Relaxed surfaces of TeMgO4 (P21/c)

Miller indices refer to the conventional cell with roughly a = 6.1 Å, b = 4.6 Å, c = 5.5 Å, beta = 123.4°. A slab's termination, or an adsorbate's site, needn't be the most stable one. Unless it was free, the lattice is the bulk crystal's, which may come from another functional.

A (011) slab (8 Mg, 32 O and 8 Te atoms), relaxed in r2SCAN+rVV10:
48
Lattice="6.1148 0 0 3.0382 6.519 0 0 0 26.7214" pbc="T T F"
O 2.959 6.27 7.04
O 3.233 0.129 7.164
O 1.404 2.166 8.127
Te 4.697 0.034 8.245
Mg 1.538 0.061 8.184
O 4.692 2.064 8.2
O 4.769 4.506 8.276
Mg 3.089 3.329 8.546
Te 6.121 3.291 8.587
O 7.563 4.568 8.588
O 6.002 0.133 9.602
O 3.146 0.213 9.694
O 6.075 3.134 10.464
O 3.217 3.324 10.548
O 4.667 5.251 11.548
Te 3.083 0.066 11.6
Mg 6.138 0.065 11.625
O 1.679 1.274 11.704
O 7.523 5.373 11.697
Te 4.573 3.318 11.822
Mg 7.666 3.332 11.818
O 4.535 1.375 11.887
O 6.001 3.329 12.985
O 3.143 3.483 13.104
O 6.048 6.424 13.617
O 0.152 0.059 13.736
O 1.618 2.013 14.834
Te 1.58 0.069 14.899
Mg 4.602 0.056 14.903
O 4.474 2.113 15.018
O 7.784 4.534 15.025
Te 3.07 3.322 15.122
Mg 6.13 3.322 15.096
O 4.525 4.656 15.173
O 2.936 0.063 16.173
O 6.193 0.253 16.258
O 3.007 3.174 17.028
O 6.266 3.254 17.119
Te 6.147 0.096 18.134
O 7.744 5.338 18.134
Mg 3.064 0.058 18.175
O 4.423 5.4 18.446
O 1.462 1.324 18.522
Mg 4.615 3.327 18.538
Te 7.571 3.353 18.477
O 4.749 1.221 18.594
O 2.92 3.259 19.557
O 6.233 3.636 19.682

A (001) slab (6 Mg, 24 O and 6 Te atoms), relaxed in r2SCAN+rVV10:
36
Lattice="4.6277 0 0 0 6.1148 0 0 0 27.5241" pbc="T T F"
O 1.758 2.86 6.897
O 1.373 0.08 7.043
Mg 2.188 4.558 7.922
Te 2.21 1.433 7.95
O 3.339 0.117 8.662
O 3.364 2.953 8.766
O 0.844 4.418 9.414
O 1.053 1.582 9.486
Te 4.574 3.033 10.271
Mg 4.613 6.087 10.267
O 3.746 1.616 11.132
O 3.558 4.497 11.099
O 1.431 5.958 11.737
O 1.234 3.107 11.772
Mg 2.278 1.499 12.597
Te 2.275 4.555 12.598
O 3.31 6.007 13.432
O 3.132 3.156 13.452
O 0.818 1.363 14.072
O 0.996 4.627 14.092
Mg 4.592 3.02 14.928
Te 4.589 6.078 14.926
O 3.548 1.412 15.752
O 3.744 4.676 15.787
O 1.244 0.022 16.425
O 1.432 2.903 16.393
Te 2.26 1.486 17.254
Mg 2.299 4.547 17.257
O 3.367 2.937 18.038
O 3.158 0.101 18.11
O 1.05 1.565 18.758
O 1.025 4.402 18.862
Te 4.524 3.086 19.574
Mg 4.501 6.076 19.602
O 3.687 4.439 20.481
O 4.072 1.659 20.627

A (010) slab (6 Mg, 24 O and 6 Te atoms), relaxed in r2SCAN+rVV10:
36
Lattice="5.5057 0 0 2.1314 5.0995 0 0 0 27.9314" pbc="T T F"
O 1.242 0.771 7.06
O 5.15 3.653 7.069
Te 2.596 0.04 8.049
Mg 6.466 2.49 8.103
O 2.872 1.731 8.8
O 6.436 4.4 9.028
O 3.684 4.356 9.466
O 5.521 1.662 9.679
Te 7.589 5.063 10.427
Mg 3.831 2.535 10.462
O 2.145 3.4 11.243
O 3.943 0.706 11.43
O 1.19 0.685 11.799
O 4.898 3.41 11.978
Mg 6.551 2.515 12.782
Te 4.853 5.069 12.793
O 2.701 1.629 13.609
O 6.391 4.334 13.781
O 3.638 4.334 14.151
O 5.454 1.629 14.323
Mg 3.798 2.515 15.149
Te 7.606 5.069 15.138
O 2.145 3.41 15.954
O 3.943 0.685 16.132
O 1.19 0.706 16.501
O 4.898 3.4 16.688
Mg 1.078 2.535 17.469
Te 4.836 5.063 17.504
O 2.768 1.662 18.252
O 6.437 4.356 18.465
O 3.683 4.4 18.903
O 5.625 1.731 19.131
Mg 3.714 2.49 19.828
Te 5.349 0.04 19.882
O 3.995 0.771 20.871
O 2.397 3.653 20.863

A (011) slab (12 Mg, 48 O and 12 Te atoms), relaxed in r2SCAN+rVV10 with the first 24 atoms held:
72
Lattice="6.1148 0 0 3.0382 6.519 0 0 0 33.2403" pbc="T T F"
O 6.038 6.459 13.679
O 0.164 0.094 13.792
O 1.635 2.024 14.864
Te 1.558 0.077 14.99
Mg 4.615 0.077 14.99
O 4.47 2.138 15.017
Te 3.077 3.336 14.99
Mg 6.134 3.336 14.99
O 7.798 4.534 14.964
O 4.519 4.649 15.117
O 2.951 0.06 16.189
O 0.115 0.214 16.302
O 3 3.225 16.938
O 6.279 3.379 17.052
O 7.749 5.309 18.123
Mg 3.096 0.102 18.25
Te 6.153 0.102 18.25
O 4.76 1.3 18.223
Mg 4.615 3.362 18.25
Te 7.672 3.362 18.25
O 4.47 5.423 18.276
O 1.48 1.415 18.377
O 2.951 3.345 19.448
O 6.23 3.499 19.561
O 2.96 6.258 7.085
O 3.239 0.134 7.203
O 1.412 2.165 8.088
Mg 1.544 0.06 8.221
O 4.699 2.059 8.199
O 4.779 4.502 8.225
Te 4.698 0.032 8.291
Mg 3.098 3.332 8.496
Te 6.129 3.29 8.548
O 7.571 4.561 8.6
O 6.008 0.143 9.644
O 3.151 0.193 9.738
O 6.083 3.141 10.428
O 3.232 3.323 10.497
O 4.663 5.249 11.565
Te 3.082 0.065 11.662
Mg 6.14 0.07 11.686
O 1.681 1.281 11.714
O 7.526 5.374 11.737
Mg 1.555 3.334 11.757
Te 4.591 3.314 11.763
O 4.539 1.382 11.889
O 6.008 3.319 12.938
O 3.141 3.471 13.032
O 9.127 6.486 20.208
O 3.222 0.12 20.302
O 4.691 2.057 21.351
Mg 1.56 0.105 21.483
Te 4.639 0.125 21.478
O 1.434 2.158 21.526
O 4.742 4.584 21.504
Mg 3.09 3.368 21.555
Te 6.148 3.374 21.579
O 7.605 4.709 21.675
O 5.998 0.115 22.743
O 3.146 0.298 22.813
O 6.079 3.246 23.502
O 3.222 3.296 23.596
O 4.697 5.396 24.64
Te 3.1 0.149 24.693
Mg 6.132 0.106 24.744
Te 4.532 3.407 24.949
O 4.531 1.379 25.042
Mg 7.686 3.379 25.019
O 7.489 5.455 25.015
O 1.703 1.274 25.152
O 5.99 3.304 26.037
O 3.193 3.7 26.155
